Relaxed structures from a DFT study of interstitial H at the perfect basal screw dislocation in AlN (P63mc)

They can include metastable forms and reference structures, such as a clean host or a free molecule. Learned potentials proposed many of the starting structures, and made any amorphous part.

The defect in the dipole's cell (Al288HN288, charge -2, net moment 1 μB), relaxed in r2SCAN:
577
Lattice="16.2484 -14.9327 1.5532 16.1962 14.9327 -1.5536 0 0 12.4276" pbc="T T T"
N 22.721 7.19 -0.68
Al 10.135 7.748 -0.568
Al 20.929 7.778 -0.5
N 20.935 9.679 -0.463
N 20.892 4.778 -0.429
Al 11.939 5.275 -0.384
N 11.933 7.163 -0.422
N 17.317 7.197 -0.38
Al 15.522 7.778 -0.359
Al 11.934 10.247 -0.41
N 15.524 4.697 -0.299
Al 17.314 5.301 -0.323
N 15.53 9.671 -0.344
Al 17.32 10.267 -0.35
N 17.326 12.161 -0.273
N 11.923 2.186 -0.177
N 17.303 2.216 -0.183
Al 15.518 2.799 -0.167
Al 15.532 12.75 -0.232
Al 17.329 0.311 0.018
N 15.542 -0.288 0.077
Al 11.958 0.286 0.139
Al 15.561 -2.187 0.236
N 3.78 2.202 0.199
Al 29.055 2.802 0.222
N 11.964 -2.797 0.34
Al 20.952 -2.205 0.325
N 10.201 -0.312 0.339
N 25.399 2.204 0.407
Al 10.178 -2.197 0.49
Al 7.44 2.787 0.531
N 10.166 -5.263 0.615
N 7.438 4.677 0.598
Al 25.447 5.277 0.607
Al 22.763 -4.661 0.688
N 22.731 -2.782 0.733
Al 6.535 -4.674 0.922
Al 23.635 2.819 0.935
N 23.66 4.734 0.923
Al 23.641 7.758 0.855
N 26.402 -5.307 0.984
N 6.522 -2.772 0.957
Al 9.223 5.263 0.965
N 9.218 7.152 0.969
Al 20.004 5.331 1.138
N 20.01 7.22 1.072
Al 12.832 7.764 1.14
N 12.844 9.65 1.146
Al 20.023 10.257 1.111
Al 4.732 -2.199 1.177
Al 26.413 -2.186 1.177
H 22.121 0.776 1.171
N 9.176 2.178 1.232
N 12.841 4.681 1.193
N 18.215 4.717 1.233
Al 14.63 5.285 1.244
N 14.629 7.178 1.195
Al 18.217 7.788 1.167
N 18.223 9.682 1.193
Al 14.628 10.259 1.215
N 28.213 -2.802 1.259
Al 6.482 0.323 1.312
N 19.999 2.244 1.258
Al 18.213 2.812 1.343
N 14.646 12.151 1.307
Al 18.226 12.745 1.29
N 4.723 -0.301 1.385
N 26.503 -0.308 1.405
N 14.621 2.2 1.406
Al 12.834 2.789 1.361
N 31.796 -0.284 1.478
Al 1.129 0.309 1.485
Al 20.05 0.325 1.476
Al 28.219 0.305 1.495
N 18.239 -0.269 1.587
Al 14.652 0.299 1.618
N 14.659 -12.721 1.702
Al 18.247 -12.128 1.717
N 12.873 -0.301 1.707
N 14.661 -2.783 1.81
Al 18.268 -2.169 1.792
N 28.165 2.214 1.773
Al 4.685 2.809 1.794
N 12.874 -10.232 1.931
N 18.262 -10.233 1.853
Al 14.664 -9.645 1.865
Al 20.052 -9.636 1.941
N 14.663 -7.748 1.918
Al 18.261 -7.153 1.934
N 18.261 -5.262 1.909
Al 14.665 -4.678 1.904
N 20.043 -2.776 1.91
Al 12.871 -2.197 1.864
Al 9.222 0.267 1.885
N 20.052 -7.749 2.028
Al 12.865 -7.169 1.987
N 12.871 -5.273 1.99
Al 20.061 -4.663 1.991
N 6.438 2.172 1.952
Al 26.358 2.781 1.953
N 9.237 -2.778 2.089
N 26.374 4.692 2.123
Al 6.507 5.272 2.143
N 9.246 -7.746 2.165
Al 9.249 -4.681 2.183
Al 23.674 -7.171 2.269
N 23.69 -5.284 2.258
Al 23.744 -2.199 2.343
N 7.455 -5.262 2.45
N 24 -0.432 2.414
N 22.725 7.185 2.434
Al 25.495 -4.712 2.531
Al 7.455 -2.192 2.498
Al 22.737 5.266 2.502
Al 10.137 7.743 2.543
N 22.691 2.377 2.628
N 10.152 4.672 2.563
Al 20.933 7.775 2.611
N 20.936 9.677 2.646
N 25.529 -2.855 2.674
N 3.82 -2.778 2.73
N 7.505 -0.298 2.714
Al 22.563 0.5 2.668
N 20.91 4.76 2.685
Al 11.939 5.274 2.722
N 11.935 7.161 2.686
N 17.319 7.194 2.728
Al 15.524 7.776 2.749
Al 11.937 10.241 2.697
Al 29.097 -2.188 2.84
Al 10.147 2.789 2.774
Al 20.898 2.87 2.782
N 15.528 4.696 2.81
Al 17.319 5.297 2.784
N 15.53 9.669 2.766
Al 17.321 10.266 2.758
N 17.327 12.16 2.837
N 11.922 2.186 2.928
N 17.314 2.218 2.925
Al 15.526 2.798 2.939
Al 15.532 12.749 2.879
N 2.033 -0.289 3.012
N 29.141 -0.291 3.023
Al 3.812 0.313 2.989
N 20.921 -0.276 3.117
Al 17.357 0.316 3.125
Al 25.512 0.258 3.056
Al 30.899 0.31 3.057
N 17.352 -12.726 3.248
N 15.562 -0.285 3.184
Al 11.956 0.286 3.243
Al 15.56 -12.13 3.268
Al 15.568 -2.184 3.342
N 3.779 2.202 3.305
Al 29.07 2.805 3.331
N 15.57 -10.233 3.403
Al 17.361 -9.639 3.413
N 11.963 -2.797 3.445
N 17.356 -2.768 3.36
N 10.199 -0.311 3.443
N 20.959 -10.23 3.494
Al 11.963 -9.652 3.511
N 11.958 -7.749 3.549
N 17.36 -7.746 3.48
Al 15.566 -7.157 3.469
N 15.569 -5.263 3.459
Al 11.964 -4.69 3.549
Al 17.365 -4.663 3.45
Al 21.004 -2.172 3.455
N 25.443 2.2 3.526
Al 20.965 -7.158 3.599
N 20.97 -5.27 3.566
Al 10.178 -2.197 3.596
Al 7.44 2.787 3.639
Al 10.16 -7.167 3.703
N 10.167 -5.264 3.722
N 7.438 4.678 3.706
Al 25.453 5.275 3.718
N 22.755 -7.77 3.794
Al 22.771 -4.673 3.791
N 22.754 -2.802 3.833
Al 6.536 -4.673 4.028
Al 23.646 7.768 3.96
N 26.405 -5.314 4.099
N 6.521 -2.771 4.063
Al 23.681 2.78 4.107
N 23.67 4.713 4.055
Al 9.224 5.264 4.074
N 9.218 7.153 4.079
Al 20.013 5.317 4.247
N 20.013 7.21 4.18
Al 12.83 7.765 4.248
Al 20.022 10.26 4.216
Al 4.732 -2.198 4.283
Al 26.422 -2.202 4.275
N 9.176 2.178 4.339
N 12.839 4.682 4.3
N 18.22 4.716 4.342
Al 14.628 5.286 4.349
N 14.626 7.179 4.302
Al 18.219 7.784 4.273
N 12.841 9.652 4.259
N 18.225 9.679 4.3
Al 14.626 10.259 4.323
N 28.219 -2.808 4.367
Al 6.482 0.323 4.418
N 20.003 2.236 4.378
N 14.64 12.152 4.417
Al 18.226 12.747 4.397
N 4.723 -0.301 4.492
N 26.53 -0.324 4.521
N 14.616 2.2 4.507
Al 12.831 2.791 4.465
Al 18.217 2.812 4.453
N 31.797 -0.285 4.593
Al 1.13 0.309 4.596
Al 20.063 0.335 4.647
Al 28.239 0.305 4.606
N 18.261 -0.27 4.703
Al 14.646 0.3 4.715
N 14.671 -12.721 4.81
Al 18.247 -12.128 4.824
N 12.869 -0.302 4.808
N 14.659 -2.784 4.911
Al 18.272 -2.174 4.899
N 28.182 2.213 4.882
Al 4.685 2.81 4.9
N 12.881 -10.23 5.039
N 18.262 -10.232 4.959
Al 14.67 -9.644 4.972
Al 20.053 -9.636 5.047
N 14.665 -7.747 5.023
Al 18.263 -7.151 5.039
N 18.266 -5.259 5.015
Al 14.666 -4.679 5.008
N 20.053 -2.763 5.011
Al 12.87 -2.198 4.968
Al 9.22 0.267 4.99
N 20.053 -7.749 5.134
Al 12.868 -7.166 5.093
N 12.872 -5.271 5.095
Al 20.067 -4.658 5.094
N 6.437 2.172 5.059
Al 26.386 2.797 5.06
N 9.237 -2.776 5.195
N 26.388 4.701 5.231
N 9.246 -7.747 5.273
Al 9.251 -4.678 5.289
Al 6.507 5.273 5.251
Al 23.674 -7.171 5.378
N 23.69 -5.285 5.368
Al 23.734 -2.182 5.406
N 23.95 -0.39 5.41
N 22.722 7.2 5.536
N 7.457 -5.256 5.556
Al 25.49 -4.704 5.636
Al 7.455 -2.191 5.604
Al 22.732 5.297 5.596
N 22.67 2.213 5.731
N 10.151 4.672 5.671
Al 10.131 7.756 5.652
Al 20.929 7.785 5.714
N 3.82 -2.776 5.837
N 25.514 -2.842 5.772
N 7.504 -0.297 5.82
N 20.925 4.735 5.793
Al 11.936 5.278 5.829
N 11.929 7.167 5.793
N 17.315 7.195 5.832
N 20.935 9.683 5.751
Al 11.928 10.248 5.806
Al 10.146 2.79 5.881
Al 20.91 2.832 5.896
N 15.522 4.698 5.915
Al 17.312 5.3 5.886
Al 15.521 7.778 5.855
N 15.53 9.671 5.873
Al 17.32 10.266 5.864
N 17.325 12.16 5.943
Al 29.09 -2.188 5.952
N 11.921 2.186 6.033
N 17.296 2.215 6.021
Al 15.513 2.801 6.041
Al 15.53 12.75 5.986
N 2.034 -0.288 6.121
N 29.128 -0.292 6.146
Al 3.812 0.314 6.097
Al 25.505 0.258 6.083
Al 17.323 0.314 6.216
Al 30.892 0.308 6.172
N 15.54 -0.289 6.28
N 20.942 -0.277 6.268
Al 11.954 0.286 6.347
N 17.354 -12.726 6.357
Al 15.563 -12.131 6.379
Al 15.561 -2.189 6.445
Al 22.7 0.372 6.357
N 3.78 2.203 6.413
Al 29.072 2.802 6.445
N 15.572 -10.233 6.512
Al 17.362 -9.64 6.519
N 17.348 -2.777 6.457
N 10.198 -0.311 6.549
N 20.959 -10.229 6.601
Al 11.974 -9.647 6.619
N 17.36 -7.747 6.584
Al 15.566 -7.159 6.576
N 15.566 -5.265 6.564
Al 17.363 -4.67 6.555
N 11.963 -2.797 6.55
Al 20.98 -2.185 6.574
N 25.423 2.216 6.603
N 11.962 -7.746 6.656
Al 20.966 -7.158 6.704
N 20.971 -5.27 6.668
Al 11.965 -4.69 6.655
Al 10.178 -2.196 6.702
Al 7.44 2.787 6.746
Al 10.162 -7.165 6.809
N 10.167 -5.263 6.828
N 7.438 4.677 6.813
Al 25.455 5.284 6.817
N 22.755 -7.768 6.903
Al 22.768 -4.662 6.893
N 22.746 -2.781 6.92
Al 6.536 -4.669 7.135
N 23.662 4.732 7.132
Al 23.644 7.774 7.067
N 26.392 -5.294 7.213
N 6.522 -2.769 7.17
Al 23.662 2.834 7.16
Al 9.222 5.267 7.18
N 9.213 7.157 7.184
Al 20.003 5.321 7.339
N 20.009 7.213 7.278
Al 20.021 10.262 7.323
Al 4.732 -2.197 7.39
Al 26.396 -2.185 7.375
N 9.176 2.178 7.447
N 12.836 4.684 7.406
N 18.208 4.72 7.443
N 14.623 7.182 7.408
Al 12.828 7.77 7.354
Al 18.215 7.786 7.378
N 12.838 9.658 7.363
N 18.224 9.68 7.406
Al 14.624 10.262 7.429
N 28.194 -2.796 7.476
Al 6.483 0.323 7.525
N 19.958 2.232 7.472
Al 14.624 5.288 7.455
N 14.635 12.155 7.522
Al 18.226 12.748 7.503
N 4.724 -0.3 7.599
N 26.447 -0.304 7.621
N 14.611 2.2 7.612
Al 12.827 2.792 7.572
Al 18.186 2.819 7.551
N 31.796 -0.286 7.702
Al 1.129 0.31 7.703
Al 19.957 0.33 7.726
Al 28.188 0.301 7.718
N 18.189 -0.284 7.787
Al 14.636 0.298 7.818
N 14.671 -12.723 7.921
Al 18.248 -12.128 7.932
N 12.861 -0.303 7.914
N 14.656 -2.786 8.016
Al 18.252 -2.186 8.004
N 28.159 2.211 7.986
Al 4.685 2.81 8.008
N 12.883 -10.231 8.15
N 18.262 -10.232 8.067
Al 14.67 -9.645 8.081
N 14.665 -7.749 8.13
Al 18.259 -7.158 8.147
N 18.256 -5.27 8.122
Al 14.664 -4.68 8.115
N 20.028 -2.798 8.107
Al 12.867 -2.198 8.074
Al 9.222 0.267 8.098
Al 20.053 -9.635 8.154
N 20.052 -7.748 8.24
Al 12.868 -7.166 8.202
N 12.87 -5.271 8.203
Al 20.057 -4.678 8.198
N 6.438 2.172 8.167
Al 26.361 2.791 8.158
N 9.238 -2.775 8.302
N 26.376 4.698 8.334
N 9.245 -7.742 8.378
Al 9.252 -4.677 8.396
N 23.737 -0.279 8.354
Al 6.508 5.273 8.357
Al 23.671 -7.16 8.486
N 23.68 -5.268 8.475
Al 23.671 -2.142 8.504
N 22.718 7.201 8.637
N 7.457 -5.252 8.662
Al 25.47 -4.67 8.745
Al 7.456 -2.191 8.712
N 22.613 2.311 8.74
Al 22.718 5.296 8.693
N 10.15 4.673 8.777
Al 10.129 7.761 8.752
Al 20.925 7.784 8.817
N 3.82 -2.775 8.943
N 25.461 -2.782 8.88
N 7.505 -0.297 8.927
N 20.898 4.764 8.893
Al 11.936 5.28 8.936
N 11.927 7.17 8.899
N 17.314 7.198 8.939
N 20.934 9.682 8.856
Al 11.926 10.255 8.911
Al 10.147 2.79 8.989
Al 20.856 2.875 8.976
N 15.519 4.699 9.02
Al 17.308 5.303 8.993
Al 15.52 7.779 8.961
N 15.529 9.672 8.978
Al 17.319 10.267 8.97
N 17.325 12.162 9.048
Al 29.083 -2.182 9.057
N 11.922 2.186 9.142
N 17.287 2.216 9.128
Al 15.506 2.802 9.149
Al 15.53 12.751 9.09
N 2.035 -0.288 9.227
N 29.115 -0.288 9.24
Al 3.813 0.314 9.204
Al 25.387 0.273 9.189
N 20.783 -0.324 9.271
Al 17.296 0.312 9.321
Al 30.881 0.308 9.274
N 15.521 -0.292 9.387
Al 22.471 0.481 9.371
N 17.353 -12.725 9.465
Al 15.562 -12.131 9.488
Al 11.956 0.286 9.457
N 3.78 2.203 9.52
Al 29.058 2.8 9.549
N 15.571 -10.235 9.621
Al 17.36 -9.642 9.627
N 17.339 -2.782 9.566
Al 15.555 -2.19 9.553
N 20.959 -10.228 9.708
Al 11.966 -9.65 9.725
N 17.357 -7.752 9.692
Al 15.564 -7.161 9.684
N 15.561 -5.268 9.672
Al 17.358 -4.674 9.663
N 11.964 -2.797 9.659
Al 20.938 -2.195 9.672
N 10.199 -0.311 9.658
N 25.375 2.212 9.695
N 11.959 -7.748 9.763
Al 20.967 -7.161 9.811
N 20.971 -5.275 9.775
Al 11.965 -4.69 9.763
Al 10.178 -2.196 9.81
Al 10.161 -7.164 9.917
N 10.167 -5.262 9.935
Al 7.441 2.787 9.853
N 7.438 4.677 9.919
Al 25.444 5.281 9.922
N 22.756 -7.769 10.008
Al 22.76 -4.642 10.002
N 22.728 -2.748 10.033
Al 6.535 -4.67 10.242
Al 23.613 2.831 10.228
N 23.651 4.737 10.221
Al 23.64 7.766 10.174
N 26.39 -5.287 10.304
N 6.522 -2.769 10.277
Al 9.222 5.268 10.285
N 9.214 7.159 10.288
Al 19.993 5.335 10.449
N 20.006 7.223 10.386
Al 20.022 10.259 10.431
Al 4.732 -2.197 10.497
Al 26.389 -2.166 10.492
N 12.838 4.683 10.512
N 18.203 4.723 10.549
N 14.626 7.181 10.515
Al 12.829 7.769 10.46
Al 18.213 7.79 10.486
N 12.84 9.657 10.465
N 18.222 9.683 10.513
Al 14.625 10.262 10.535
N 28.19 -2.791 10.579
Al 6.483 0.323 10.632
N 9.176 2.178 10.554
N 19.958 2.245 10.571
Al 14.626 5.287 10.564
N 14.639 12.155 10.626
Al 18.226 12.746 10.609
N 4.725 -0.3 10.706
N 26.437 -0.287 10.695
N 14.616 2.2 10.725
Al 12.83 2.791 10.681
Al 18.183 2.821 10.658
N 31.794 -0.284 10.802
Al 1.127 0.31 10.807
Al 19.938 0.324 10.796
Al 28.177 0.304 10.81
N 18.164 -0.283 10.885
Al 14.642 0.298 10.935
N 14.661 -12.722 11.026
Al 18.248 -12.128 11.04
N 12.866 -0.302 11.026
N 14.658 -2.785 11.129
Al 18.248 -2.183 11.11
N 28.143 2.214 11.089
Al 4.686 2.81 11.115
N 18.262 -10.232 11.175
Al 14.665 -9.646 11.188
N 14.663 -7.75 11.239
N 18.248 -5.277 11.229
Al 14.664 -4.68 11.224
N 20.012 -2.826 11.207
Al 12.868 -2.198 11.184
Al 9.223 0.267 11.206
N 12.876 -10.233 11.255
Al 20.053 -9.635 11.262
N 20.052 -7.747 11.348
Al 12.865 -7.168 11.309
Al 18.256 -7.162 11.254
N 12.869 -5.273 11.311
Al 20.049 -4.693 11.303
N 6.438 2.172 11.273
Al 26.333 2.777 11.263
N 9.238 -2.776 11.409
N 26.364 4.689 11.438
N 9.244 -7.743 11.485
Al 9.25 -4.679 11.504
Al 6.507 5.273 11.462
Al 23.67 -7.16 11.589
N 23.681 -5.266 11.577
Al 23.711 -2.18 11.666
N 23.905 -0.387 11.662
N 7.455 -5.257 11.769
Al 7.456 -2.192 11.82
Al 22.723 5.273 11.805
Al 25.484 -4.69 11.853
N 22.645 2.408 11.855
N 10.152 4.673 11.882
N 25.502 -2.825 11.996
N 7.506 -0.298 12.035
Al 22.429 0.506 12.041
N 3.82 -2.777 12.05
Al 10.148 2.79 12.095
Al 20.866 2.893 12.079
Al 29.087 -2.182 12.159
N 20.747 -0.371 12.314
N 2.034 -0.288 12.332
N 29.12 -0.286 12.334
Al 3.813 0.313 12.31
Al 25.447 0.261 12.37
Al 30.885 0.309 12.374
N 17.351 -12.725 12.57
Al 15.558 -12.131 12.592
N 15.569 -10.234 12.726
Al 17.359 -9.642 12.736
N 17.348 -2.773 12.682
N 20.959 -10.229 12.815
Al 11.956 -9.655 12.831
N 17.357 -7.75 12.803
Al 15.564 -7.159 12.792
N 15.564 -5.265 12.781
Al 17.361 -4.668 12.772
N 11.955 -7.751 12.87
Al 20.964 -7.159 12.921
N 20.965 -5.272 12.887
Al 11.964 -4.69 12.871
Al 10.158 -7.166 13.024
N 22.755 -7.768 13.113
